Relaxed surfaces of Sr3B2O6 (Pnnm)

Miller indices refer to the conventional cell with roughly a = 5.2 Å, b = 6.5 Å, c = 9.5 Å. A slab's termination, or an adsorbate's site, needn't be the most stable one. Unless it was free, the lattice is the bulk crystal's, which may come from another functional.

A (101) slab (12 B, 36 O and 18 Sr atoms), relaxed in r2SCAN:
66
Lattice="6.5728 0 0 0 10.9279 0 0 0 28.4784" pbc="T T F"
O 1.597 2.816 7.907
O 1.689 8.28 7.907
B 0.879 3.858 8.414
B 2.408 9.322 8.414
O 6.082 3.712 8.707
O 3.777 9.176 8.707
O 1.59 4.927 8.971
O 1.697 10.391 8.971
Sr 0.285 1.331 9.184
Sr 3.001 6.795 9.184
Sr 3.536 3.113 9.342
Sr 6.324 8.577 9.342
O 4.779 1.293 10.602
O 5.08 6.757 10.602
Sr 0.027 4.743 10.886
Sr 3.26 10.207 10.886
O 1.494 2.618 10.959
O 1.793 8.082 10.959
O 4.661 3.414 11.696
O 5.199 8.878 11.696
B 4.926 2.053 11.766
B 4.933 7.517 11.766
B 1.65 2.018 12.178
B 1.636 7.482 12.178
O 1.768 0.632 12.281
O 1.518 6.096 12.281
O 5.269 1.45 12.962
O 4.59 6.914 12.962
Sr 3.298 4.72 13.339
Sr 6.561 10.184 13.339
O 1.78 2.756 13.358
O 1.506 8.22 13.358
Sr 3.286 0.869 14.239
Sr 0 6.333 14.239
Sr 0.011 2.482 15.139
O 5.067 4.447 15.12
Sr 3.275 7.946 15.139
O 4.792 9.911 15.12
O 1.304 0.288 15.517
O 1.983 5.752 15.517
O 4.804 1.106 16.198
O 5.055 6.57 16.198
B 4.936 5.184 16.301
B 4.923 10.648 16.301
B 1.64 5.15 16.713
B 1.647 10.614 16.713
O 1.374 3.789 16.782
O 1.912 9.253 16.782
O 4.78 4.585 17.519
O 5.079 10.049 17.519
Sr 3.313 2.46 17.593
Sr 6.546 7.924 17.593
O 1.794 0.446 17.877
O 1.493 5.91 17.877
Sr 0.249 4.09 19.136
Sr 3.037 9.554 19.136
Sr 6.287 0.407 19.294
Sr 3.572 5.871 19.294
O 4.876 2.275 19.507
O 4.983 7.739 19.507
O 2.795 3.491 19.771
O 0.491 8.955 19.771
B 4.165 3.345 20.064
B 5.694 8.809 20.064
O 4.884 4.387 20.571
O 4.976 9.851 20.571

A (001) slab (8 B, 24 O and 12 Sr atoms), relaxed in r2SCAN:
44
Lattice="5.0105 0 0 0 6.5728 0 0 0 33.6183" pbc="T T F"
Sr 2.505 0 7.88
O 0.885 1.681 8.322
O 4.125 4.892 8.322
Sr 2.505 3.286 9.412
O 3.834 1.22 9.507
B 0.18 1.536 9.499
B 4.83 5.037 9.499
O 1.176 5.353 9.507
O 0.839 1.804 10.703
O 4.171 4.769 10.703
Sr 2.505 0 11.39
Sr 0 3.286 12.527
O 3.356 1.476 13.201
O 1.654 5.097 13.201
Sr 0 0 14.416
B 2.663 1.723 14.385
O 1.329 2.066 14.367
O 3.682 4.507 14.367
B 2.347 4.85 14.385
O 3.329 1.492 15.59
O 1.682 5.081 15.59
Sr 0 3.286 16.191
Sr 2.505 0 17.427
O 0.823 1.795 18.029
O 4.187 4.778 18.029
B 0.158 1.564 19.233
Sr 2.505 3.286 19.202
B 4.853 5.009 19.233
O 3.834 1.221 19.251
O 1.177 5.352 19.251
O 0.851 1.81 20.417
O 4.159 4.763 20.417
Sr 2.505 0 21.091
Sr 0 3.286 22.228
O 3.345 1.483 22.915
O 1.666 5.09 22.915
B 2.686 1.751 24.119
O 1.329 2.066 24.111
O 3.682 4.507 24.111
B 2.325 4.822 24.119
Sr 0 0 24.207
O 3.39 1.606 25.297
O 1.62 4.967 25.297
Sr 0 3.286 25.739
